Hf2Rh2Zn (Immm)

Hf2Rh2Zn was modelled from Hf2Co2Zn (Immm; itself a constructed crystal) by replacing Co by Rh.

We optimised the atoms and lattice with plane-wave r2SCAN in VASP, keeping the symmetry. For comparison we relaxed it with PBEsol (GPAW), the machine-learned potential SevenNet-l3i5 and vdW-DF-cx (VASP).

Computing times, on virtual CPUs of a shared AMD EPYC server
Method | k-points | One run
r2SCAN (VASP) | 11×11×11 | not given
PBEsol (GPAW) | 11×11×11 | 3 min on 8 CPUs
vdW-DF-cx (VASP) | 11×11×11 | not given
LAK (VASP) | 11×11×11 | not given
SevenNet-l3i5 | n/a | under 1 s on 1 CPU
PBEsol+DMFT (w2dynamics) | 10×10×10 | not given
One run is the wall time to compute the 5-atom cell from scratch, at fixed geometry with those k-points, plus any analysis of its bands, orbitals and charges, which differs between methods. DMFT's k-points and times are for primitive cells, which can have fewer atoms, and one run covers its bands and all the iterations of its loop.

Optical values are for the mean permittivity over polarisations, from direct transitions, broadened by 0.1 eV or more, and lack excitons, local fields and phonons. They have a k-mesh of their own (20×20×20), which can leave them a few per cent off. Free electrons have Gaussian fillings of 0.2 eV here, and an assumed damping of 0.1 eV. In tests on known metals, the reflectance of orange or red light was typically 5 points off, but up to 30 in coloured ones such as copper and gold. In tests on known crystals, the index and extinction at 193 nm were typically 0.1 off, and at times 0.6. The density of states is a broadened average over interpolated bands, and can be 20% or more from the value at the Fermi level itself.

Property | Method and value
Formation energy (eV/atom) | r2SCAN gives −0.726, PBEsol gives −0.659, SevenNet-l3i5 gives −0.787, vdW-DF-cx gives −0.654
Volume per atom (Å³) | r2SCAN gives 17.22, PBEsol gives 17.06, SevenNet-l3i5 gives 17.56, vdW-DF-cx gives 17.01
Reflectance at 589 nm (%) | r2SCAN gives 48.1, PBEsol gives 47.4
Refractive index at 589 nm | r2SCAN gives 2.82, PBEsol gives 2.73
Extinction coefficient at 193 nm | r2SCAN gives 2.37, PBEsol gives 2.27
Bulk modulus (GPa) | SevenNet-l3i5 gives 165
Density of states at E_F (states/eV per atom) | r2SCAN gives 0.68, PBEsol gives 0.74, vdW-DF-cx gives 0.72

It has no band gap in r2SCAN, and the states at the Fermi level are mainly Hf d and Rh d. Dynamical mean-field theory (PBEsol+DMFT in w2dynamics; U = 4.5 eV and J = 0.67 eV on Rh d) describes the paramagnet at 600 K. Such results depend on U and J. The paramagnet is a Fermi liquid. It has a mass enhancement of 1.0 and no large unscreened d moment.

At 0 K, SevenNet-l3i5 finds no imaginary vibration in a supercell of 40 atoms.

data_Hf2Rh2Zn
_symmetry_space_group_name_H-M 'Immm'
_symmetry_Int_Tables_number 71
_cell_length_a 4.189
_cell_length_b 5.546
_cell_length_c 7.413
_cell_angle_alpha 90
_cell_angle_beta 90
_cell_angle_gamma 90
loop_
_atom_site_label
_atom_site_fract_x
_atom_site_fract_y
_atom_site_fract_z
Rh1 0 0.2644 0
Zn1 0.5 0 0
Hf1 0 0 0.2984